Relaxed surfaces of PbCu2S2 (Pnma)

Miller indices refer to the conventional cell with roughly a = 8.9 Å, b = 3.9 Å, c = 10.1 Å. A slab's termination, or an adsorbate's site, needn't be the most stable one. Unless it was free, the lattice is the bulk crystal's, which may come from another functional.

A (001) slab (16 Cu, 8 Pb and 16 S atoms), relaxed in r2SCAN+rVV10:
40
Lattice="3.8878 0 0 0 9.2078 0 0 0 33.147" pbc="T T F"
S 2.916 0.07 7.274
Pb 0.972 7.196 7.353
Cu 0.972 0.757 8.241
S 0.972 3.004 8.595
Cu 2.916 4.049 8.717
S 2.916 6.233 9.313
Cu 2.916 8.735 9.557
Cu 0.972 5.091 10.135
Pb 2.916 2.185 10.918
S 0.972 8.933 10.88
Pb 2.916 6.88 12.232
S 0.972 4.381 12.302
Cu 0.972 0.52 13.039
Cu 2.916 3.902 13.536
S 2.916 1.546 13.787
S 0.972 7.613 14.391
Cu 0.972 5.254 14.575
Cu 2.916 8.67 15.082
S 2.916 4.758 15.823
Pb 0.972 2.298 15.943
Pb 0.972 6.902 17.204
S 2.916 0.154 17.324
Cu 2.916 4.066 18.065
Cu 0.972 0.65 18.572
S 0.972 3.009 18.756
S 2.916 6.15 19.36
Cu 2.916 8.506 19.611
Cu 0.972 5.124 20.108
S 0.972 8.985 20.845
Pb 2.916 2.276 20.915
Pb 2.916 6.789 22.229
S 0.972 4.329 22.267
Cu 0.972 0.487 23.012
Cu 2.916 4.131 23.59
S 2.916 1.63 23.834
Cu 2.916 8.652 24.43
S 0.972 7.607 24.552
Cu 0.972 5.361 24.906
Pb 0.972 2.592 25.794
S 2.916 4.673 25.873

A (001) slab (16 Cu, 8 Pb and 16 S atoms), relaxed in r2SCAN+rVV10:
40
Lattice="3.8878 0 0 0 9.2078 0 0 0 35.5913" pbc="T T F"
Pb 0.972 1.465 7.387
S 2.916 9.203 8.503
S 0.972 3.125 9.528
Cu 2.916 4.141 9.914
Cu 0.972 1.024 10.262
S 2.916 6.258 10.602
Cu 2.916 8.632 10.684
Cu 0.972 5.446 11.476
S 0.972 8.996 12.096
Pb 2.916 2.327 12.278
Pb 2.916 6.856 13.328
S 0.972 4.364 13.53
Cu 0.972 0.556 14.283
Cu 2.916 3.933 14.841
S 2.916 1.571 15.015
S 0.972 7.673 15.596
Cu 0.972 5.324 15.76
Cu 2.916 8.637 16.37
S 2.916 4.844 17.043
Pb 0.972 2.367 17.224
Pb 0.972 6.971 18.367
S 2.916 0.241 18.548
Cu 2.916 4.033 19.221
Cu 0.972 0.72 19.831
S 0.972 3.07 19.996
S 2.916 6.174 20.576
Cu 2.916 8.537 20.751
Cu 0.972 5.159 21.309
S 0.972 8.968 22.061
Pb 2.916 2.252 22.263
Pb 2.916 6.931 23.313
S 0.972 4.392 23.496
Cu 0.972 0.842 24.116
Cu 2.916 4.028 24.907
S 2.916 1.654 24.99
Cu 0.972 5.628 25.329
Cu 2.916 8.745 25.677
S 0.972 7.729 26.063
S 2.916 4.599 27.088
Pb 0.972 6.069 28.204

A (100) slab (16 Cu, 8 Pb and 16 S atoms), relaxed in r2SCAN+rVV10 with the first 20 atoms held:
40
Lattice="3.8878 0 0 0 9.9746 0 0 0 31.9653" pbc="T T F"
S 2.916 0.291 11.814
Pb 2.916 3.105 12.525
Pb 0.972 8.092 12.59
S 0.972 5.279 13.3
Cu 2.916 0.488 14.171
Cu 2.916 6.022 14.315
S 0.972 1.752 14.648
S 2.916 8.223 15.071
Cu 0.972 3.953 15.403
Cu 0.972 9.486 15.548
S 2.916 4.696 16.418
Pb 2.916 1.883 17.128
Pb 0.972 6.87 17.194
S 0.972 9.683 17.904
Cu 2.916 4.499 18.775
Cu 2.916 8.94 18.919
S 0.972 3.235 19.252
S 2.916 6.739 19.674
Cu 0.972 1.034 20.007
Cu 0.972 5.476 20.151
S 2.916 4.521 7.171
Pb 0.972 6.297 7.795
Pb 2.916 1.824 8.446
S 0.972 9.596 8.411
Cu 2.916 8.734 9.288
Cu 2.916 4.697 9.461
S 0.972 3.273 10.215
S 2.916 6.799 10.473
Cu 0.972 0.309 10.58
Cu 0.972 5.559 10.883
S 2.916 0.34 21.122
Pb 2.916 3.089 21.573
Pb 0.972 8.22 21.846
S 0.972 5.285 22.61
Cu 2.916 6.203 23.288
Cu 2.916 0.947 23.589
Cu 0.972 3.382 23.627
S 2.916 8.157 24.308
Cu 0.972 9.268 24.377
S 0.972 1.537 24.639

A (102) slab (48 Cu, 24 Pb and 48 S atoms), relaxed in r2SCAN+rVV10 with the first 44 atoms held:
120
Lattice="7.7755 0 0 0 20.9433 0 0 0 27.576" pbc="T T F"
Pb 2.916 3.474 11.595
Pb 6.804 3.474 11.595
Pb 0.972 14.003 11.626
Pb 4.86 14.003 11.626
S 2.916 11.492 11.805
S 6.804 11.492 11.805
Cu 0.972 17.268 11.809
Cu 4.86 17.268 11.809
S 2.916 7.655 12.05
S 6.804 7.655 12.05
Cu 0.972 6.409 12.22
Cu 4.86 6.409 12.22
Cu 0.972 0.971 12.594
Cu 4.86 0.971 12.594
S 2.916 16.247 12.693
S 6.804 16.247 12.693
S 0.972 19.434 12.758
S 4.86 19.434 12.758
Cu 0.972 11.31 13.143
Cu 4.86 11.31 13.143
Cu 2.916 9.634 13.346
Cu 6.804 9.634 13.346
S 2.916 1.509 13.731
S 6.804 1.509 13.731
S 0.972 4.697 13.796
S 4.86 4.697 13.796
Cu 2.916 19.973 13.895
Cu 6.804 19.973 13.895
Cu 2.916 14.534 14.269
Cu 6.804 14.534 14.269
S 0.972 13.288 14.439
S 4.86 13.288 14.439
Cu 2.916 3.675 14.68
Cu 6.804 3.675 14.68
S 0.972 9.451 14.684
S 4.86 9.451 14.684
Pb 2.916 6.94 14.863
Pb 6.804 6.94 14.863
Pb 0.972 17.469 14.894
Pb 4.86 17.469 14.894
Pb 0.972 1.156 16.012
Pb 4.86 1.156 16.012
Pb 2.916 11.57 15.981
Pb 6.804 11.57 15.981
S 6.804 20.025 7.314
Cu 2.916 1.213 7.423
Cu 6.804 1.207 7.405
S 2.916 3.34 7.423
S 6.804 3.336 7.42
Pb 0.974 5.453 7.376
Pb 4.858 5.453 7.376
S 2.916 20.033 7.401
Pb 6.804 16.774 7.603
Cu 0.97 8.809 7.887
Cu 4.861 8.809 7.887
S 6.804 7.748 7.99
S 2.916 7.757 8.023
Cu 0.956 19.275 8.101
Cu 4.876 19.275 8.101
S 0.964 11.057 8.242
S 4.867 11.057 8.242
Cu 0.97 2.711 8.524
Cu 4.861 2.711 8.524
Cu 0.952 13.223 8.808
Cu 4.88 13.223 8.808
S 6.804 14.334 9.061
S 2.916 14.209 9.218
Cu 2.916 11.529 9.41
Cu 6.804 11.467 9.427
Cu 2.916 16.413 9.422
S 0.963 17.475 9.473
S 4.869 17.475 9.473
Cu 2.916 6.464 9.906
Cu 6.804 6.497 9.898
S 0.966 5.194 10.105
S 4.866 5.194 10.105
S 0.974 1.372 10.343
S 4.857 1.372 10.343
Pb 2.916 20.222 10.268
Pb 6.804 20.241 10.308
Cu 6.804 16.307 10.366
Pb 0.983 9.377 10.603
Pb 4.849 9.377 10.603
Cu 0.942 4.559 16.213
Cu 4.89 4.559 16.213
S 2.916 19.632 16.188
S 6.804 19.657 16.238
S 2.916 15.716 16.534
S 6.804 15.742 16.524
Cu 0.963 14.395 16.578
Cu 4.868 14.395 16.578
S 2.916 3.403 17.037
S 6.804 3.365 17.004
Cu 0.979 9.498 17.039
Cu 4.853 9.498 17.039
S 0.985 6.547 17.463
S 4.846 6.547 17.463
Cu 6.804 7.621 17.715
Cu 2.916 7.68 17.68
Cu 2.916 17.846 17.673
Cu 6.804 17.869 17.739
Cu 0.96 19.578 17.699
Cu 4.872 19.578 17.699
S 2.916 9.838 18.266
S 6.804 9.794 18.25
Cu 2.916 1.524 18.376
Cu 6.804 1.538 18.36
S 0.959 13.16 18.549
S 4.872 13.16 18.549
Cu 2.916 12.112 18.692
Cu 6.804 12.059 18.692
S 0.974 0.603 18.993
S 4.857 0.603 18.993
S 0.983 17.661 19.096
S 4.849 17.661 19.096
Pb 1.254 4.461 19.163
Pb 4.577 4.461 19.163
Pb 2.916 15.414 19.228
Pb 6.804 15.352 19.208
Pb 2.916 19.668 20.019

A (102) slab (48 Cu, 24 Pb and 48 S atoms), relaxed in r2SCAN+rVV10 with the first 48 atoms held:
120
Lattice="7.7755 0 0 0 20.9433 0 0 0 28.6629" pbc="T T F"
Pb 0.972 9.373 11.595
Pb 4.86 9.373 11.595
Pb 2.916 19.787 11.564
Pb 6.804 19.787 11.564
Pb 2.916 3.474 12.682
Pb 6.804 3.474 12.682
Pb 0.972 14.003 12.713
Pb 4.86 14.003 12.713
S 2.916 11.492 12.892
S 6.804 11.492 12.892
Cu 0.972 17.268 12.896
Cu 4.86 17.268 12.896
S 2.916 7.655 13.137
S 6.804 7.655 13.137
Cu 0.972 6.409 13.307
Cu 4.86 6.409 13.307
Cu 0.972 0.971 13.681
Cu 4.86 0.971 13.681
S 2.916 16.247 13.78
S 6.804 16.247 13.78
S 0.972 19.434 13.845
S 4.86 19.434 13.845
Cu 0.972 11.31 14.23
Cu 4.86 11.31 14.23
Cu 2.916 9.634 14.433
Cu 6.804 9.634 14.433
S 2.916 1.509 14.818
S 6.804 1.509 14.818
S 0.972 4.697 14.883
S 4.86 4.697 14.883
Cu 2.916 19.973 14.982
Cu 6.804 19.973 14.982
Cu 2.916 14.534 15.356
Cu 6.804 14.534 15.356
S 0.972 13.288 15.526
S 4.86 13.288 15.526
Cu 2.916 3.675 15.767
Cu 6.804 3.675 15.767
S 0.972 9.451 15.771
S 4.86 9.451 15.771
Pb 2.916 6.94 15.95
Pb 6.804 6.94 15.95
Pb 0.972 17.469 15.981
Pb 4.86 17.469 15.981
Pb 0.972 1.156 17.099
Pb 4.86 1.156 17.099
Pb 2.916 11.57 17.068
Pb 6.804 11.57 17.068
Pb 4.91 1.314 7.538
Pb 4.937 5.539 8.354
Pb 1.054 5.61 8.378
S 2.963 3.264 8.497
S 6.83 3.261 8.498
S 2.959 20.368 8.591
Pb 3.017 16.719 8.684
S 6.721 20.351 8.663
Cu 1.049 8.787 8.886
Cu 4.93 8.835 8.884
S 2.989 7.712 9.031
S 6.859 7.724 9.038
Cu 0.956 19.542 9.194
S 0.953 11.051 9.305
S 4.826 11.086 9.306
Cu 4.803 19.318 9.317
Cu 2.936 1.372 9.899
Cu 6.843 1.382 9.91
Cu 1.007 3.072 9.855
Cu 4.888 3.09 9.912
Cu 1.041 13.215 9.882
Cu 4.928 13.256 9.902
S 2.959 14.366 10.065
S 6.878 14.243 10.374
Cu 2.897 11.413 10.532
Cu 6.789 11.41 10.538
Cu 6.961 16.453 10.542
S 4.938 17.44 10.55
S 1.088 17.603 10.464
Cu 2.945 6.534 11.036
Cu 6.841 6.53 11.032
S 1.001 5.169 11.077
S 4.89 5.187 11.069
S 0.994 1.28 11.37
S 4.875 1.3 11.417
Cu 2.94 16.203 11.489
Cu 0.948 4.74 17.174
S 6.788 19.643 17.246
S 2.894 19.663 17.293
Cu 0.943 14.41 17.627
Cu 4.822 14.414 17.63
S 2.887 15.774 17.586
S 6.773 15.756 17.594
S 6.726 3.504 18.113
Cu 4.702 4.49 18.121
Cu 0.99 9.53 18.131
Cu 4.874 9.534 18.125
S 2.8 3.341 18.199
S 4.785 6.7 18.289
S 0.928 6.577 18.598
Cu 2.847 7.729 18.78
Cu 6.735 7.687 18.761
Cu 2.881 17.871 18.808
Cu 6.776 17.853 18.751
Cu 0.952 19.571 18.764
Cu 4.821 19.561 18.753
Cu 6.86 1.625 19.345
S 2.934 9.893 19.358
S 6.837 9.857 19.357
Cu 2.932 1.401 19.469
S 0.898 13.231 19.632
S 4.805 13.219 19.625
Cu 6.733 12.108 19.779
Cu 2.839 12.157 19.777
S 4.943 0.593 20
Pb 0.871 4.224 19.979
S 0.928 0.575 20.072
S 0.925 17.679 20.166
S 4.833 17.682 20.165
Pb 2.834 15.333 20.285
Pb 6.726 15.405 20.309
Pb 6.753 19.629 21.125

A (100) slab (32 Cu, 16 Pb and 32 S atoms), relaxed in r2SCAN+rVV10:
80
Lattice="7.7755 0 0 0 9.9746 0 0 0 32.9008" pbc="T T F"
Pb 6.581 1.542 7.46
Pb 1.032 6.799 7.603
S 1.01 9.489 7.693
S 4.884 9.52 7.79
Cu 6.832 8.791 8.654
Cu 2.929 9.66 8.833
S 4.918 3.209 9.213
S 0.962 3.085 9.302
Cu 2.863 4.252 9.26
Cu 6.938 4.382 9.332
S 2.98 6.545 9.48
S 6.766 6.667 9.639
Cu 0.798 0.797 9.7
Cu 4.914 0.95 9.779
Cu 4.869 5.382 10.304
Cu 1.022 5.904 10.406
S 2.898 0.331 11.044
S 6.77 0.297 11.093
Pb 4.827 8.149 11.631
Pb 2.819 3.14 11.888
Pb 6.76 3.132 11.921
Pb 0.957 8.32 11.935
S 0.932 5.293 12.634
S 4.822 5.342 12.6
Cu 2.937 0.484 13.446
Cu 6.786 0.518 13.442
Cu 6.757 6.131 13.54
Cu 2.871 6.091 13.57
S 0.981 1.771 13.913
S 4.842 1.774 13.945
S 2.929 8.261 14.347
S 6.796 8.266 14.365
Cu 4.865 3.988 14.671
Cu 0.993 3.917 14.766
Cu 0.974 9.533 14.836
Cu 4.871 9.518 14.853
S 2.93 4.731 15.715
S 6.811 4.721 15.692
Pb 0.969 6.914 16.413
Pb 4.877 6.913 16.443
Pb 2.918 1.927 16.488
Pb 6.787 1.925 16.458
S 0.958 9.718 17.186
S 4.852 9.708 17.209
Cu 6.792 4.531 18.047
Cu 2.914 4.546 18.065
Cu 2.895 8.904 18.135
Cu 6.798 8.976 18.229
S 4.867 3.279 18.536
S 0.959 3.274 18.554
S 2.907 6.758 18.988
S 6.822 6.761 18.956
Cu 1.017 1.103 19.331
Cu 4.906 1.144 19.361
Cu 0.95 5.471 19.455
Cu 4.877 5.505 19.459
S 2.956 0.306 20.267
S 6.841 0.355 20.301
Pb 2.931 3.333 20.966
Pb 1.069 8.127 21.013
Pb 4.904 8.119 20.98
Pb 6.836 3.161 21.27
S 4.893 5.284 21.808
S 0.99 5.318 21.856
Cu 2.866 0.917 22.495
Cu 6.794 0.395 22.597
Cu 6.749 5.937 23.122
Cu 3.09 5.784 23.201
S 4.898 1.68 23.261
S 0.908 1.558 23.421
S 2.926 8.072 23.599
Cu 1.025 9.239 23.641
Cu 4.725 9.369 23.569
S 6.745 8.196 23.688
Cu 0.959 4.673 24.068
Cu 4.831 3.804 24.247
S 6.779 4.532 25.111
S 2.878 4.501 25.208
Pb 2.856 1.811 25.298
Pb 5.082 6.529 25.441

A (103) slab (64 Cu, 32 Pb and 64 S atoms), relaxed in r2SCAN+rVV10 with the first 68 atoms held:
160
Lattice="7.7755 0 0 0 29.369 0 0 0 27.3797" pbc="T T F"
S 0.972 4.657 11.323
S 4.86 4.657 11.323
Cu 0.972 16.86 11.256
Cu 4.86 16.86 11.256
Cu 0.972 21.571 11.338
Cu 4.86 21.571 11.338
Pb 0.972 13.605 11.563
Pb 4.86 13.605 11.563
S 0.972 19.144 11.871
S 4.86 19.144 11.871
S 0.972 25.435 11.97
S 4.86 25.435 11.97
S 0.972 0.9 12.139
S 4.86 0.9 12.139
S 2.916 11.148 12.114
S 6.804 11.148 12.114
S 2.916 15.982 12.282
S 6.804 15.982 12.282
S 2.916 22.273 12.382
S 6.804 22.273 12.382
Pb 2.916 27.813 12.69
Pb 6.804 27.813 12.69
S 2.916 7.391 12.93
S 6.804 7.391 12.93
Cu 2.916 19.846 12.915
Cu 6.804 19.846 12.915
Cu 2.916 24.557 12.997
Cu 6.804 24.557 12.997
Pb 2.916 3.189 13.104
Pb 6.804 3.189 13.104
Cu 0.972 6.184 13.284
Cu 4.86 6.184 13.284
Cu 0.972 11.168 13.464
Cu 4.86 11.168 13.464
Cu 2.916 9.541 13.915
Cu 6.804 9.541 13.915
Cu 2.916 14.524 14.096
Cu 6.804 14.524 14.096
Pb 0.972 17.52 14.276
Pb 4.86 17.52 14.276
Cu 0.972 25.52 14.383
Cu 4.86 25.52 14.383
Cu 0.972 0.863 14.465
Cu 4.86 0.863 14.465
S 0.972 13.317 14.45
S 4.86 13.317 14.45
Pb 0.972 22.265 14.69
Pb 4.86 22.265 14.69
S 0.972 27.804 14.998
S 4.86 27.804 14.998
S 0.972 4.726 15.098
S 4.86 4.726 15.098
S 2.916 19.809 15.241
S 6.804 19.809 15.241
S 0.972 9.56 15.266
S 4.86 9.56 15.266
S 2.916 24.643 15.409
S 6.804 24.643 15.409
S 2.916 1.565 15.509
S 6.804 1.565 15.509
Pb 2.916 7.104 15.817
Pb 6.804 7.104 15.817
Cu 2.916 28.506 16.042
Cu 6.804 28.506 16.042
Cu 2.916 3.848 16.124
Cu 6.804 3.848 16.124
S 2.916 16.052 16.057
S 6.804 16.052 16.057
S 4.602 25.548 7.625
S 1.003 25.335 7.854
Cu 6.688 25.865 8.046
Cu 4.745 23.441 8.079
Pb 4.983 0.366 8.174
Pb 1.083 0.133 8.396
Cu 2.7 26.59 8.44
Pb 1.059 4.865 8.559
Pb 4.942 4.854 8.556
Cu 1.034 7.994 8.605
Cu 4.922 8 8.605
S 0.971 10.228 8.639
S 4.861 10.232 8.64
S 2.976 2.401 8.934
S 2.972 6.926 8.893
S 6.857 6.931 8.902
Cu 0.996 12.469 8.923
Cu 4.857 12.475 8.924
S 0.935 16.78 8.893
S 4.941 16.777 8.89
Cu 2.917 21.509 8.924
S 5.052 21.482 8.935
S 6.84 2.392 8.964
S 0.795 21.462 9.013
S 2.924 13.543 9.187
S 6.816 13.506 9.179
Cu 2.942 15.784 9.257
Pb 3.011 18.625 9.577
Pb 6.954 18.872 9.567
Cu 2.917 10.823 9.735
Cu 6.806 10.869 9.733
Cu 6.824 15.708 9.681
S 6.804 28.059 9.696
S 3.235 28.274 9.737
Pb 7.009 23.561 9.838
Cu 0.624 26.387 9.903
Cu 4.926 26.466 9.863
Pb 2.804 24.083 10.045
Cu 0.93 2.491 10.359
Cu 4.893 2.49 10.353
Cu 6.783 0.811 10.796
Cu 2.886 1.009 10.854
Cu 2.908 5.974 11.012
Cu 6.796 5.965 11.014
Pb 0.964 8.983 11.27
Pb 4.861 8.982 11.271
Pb 2.924 11.726 16.11
Pb 6.803 11.726 16.109
Cu 0.98 14.734 16.368
Cu 4.867 14.744 16.366
Cu 1.002 19.7 16.526
Cu 4.881 19.898 16.584
Cu 2.957 18.218 17.021
Cu 6.77 18.219 17.027
Pb 1.083 25.995 17.335
Cu 6.737 23.611 17.517
Cu 3.264 23.69 17.477
Pb 4.654 26.517 17.541
Cu 4.857 9.839 17.646
Cu 0.971 9.886 17.645
S 0.653 21.804 17.643
Cu 4.84 5 17.699
S 4.859 22.019 17.684
Pb 4.709 1.837 17.813
Pb 0.877 2.083 17.803
Cu 0.945 4.925 18.122
S 0.964 7.166 18.193
S 4.847 7.202 18.201
S 0.912 18.307 18.446
S 4.823 18.317 18.416
S 3.093 28.616 18.366
S 6.611 28.595 18.444
S 2.953 3.929 18.486
S 6.722 3.931 18.489
Cu 2.891 8.24 18.457
Cu 6.806 8.234 18.456
S 0.916 13.783 18.487
S 4.806 13.777 18.478
Cu 0.971 28.568 18.456
S 2.917 10.481 18.74
S 6.803 10.476 18.74
Cu 2.854 12.715 18.774
Cu 6.741 12.708 18.775
Pb 2.829 15.844 18.821
Pb 6.721 15.854 18.824
Cu 1.188 23.487 18.94
Pb 2.805 20.575 18.984
Pb 6.68 20.342 19.206
Cu 4.975 24.212 19.333
Cu 6.918 26.636 19.301
S 2.884 24.743 19.525
S 7.061 24.53 19.755
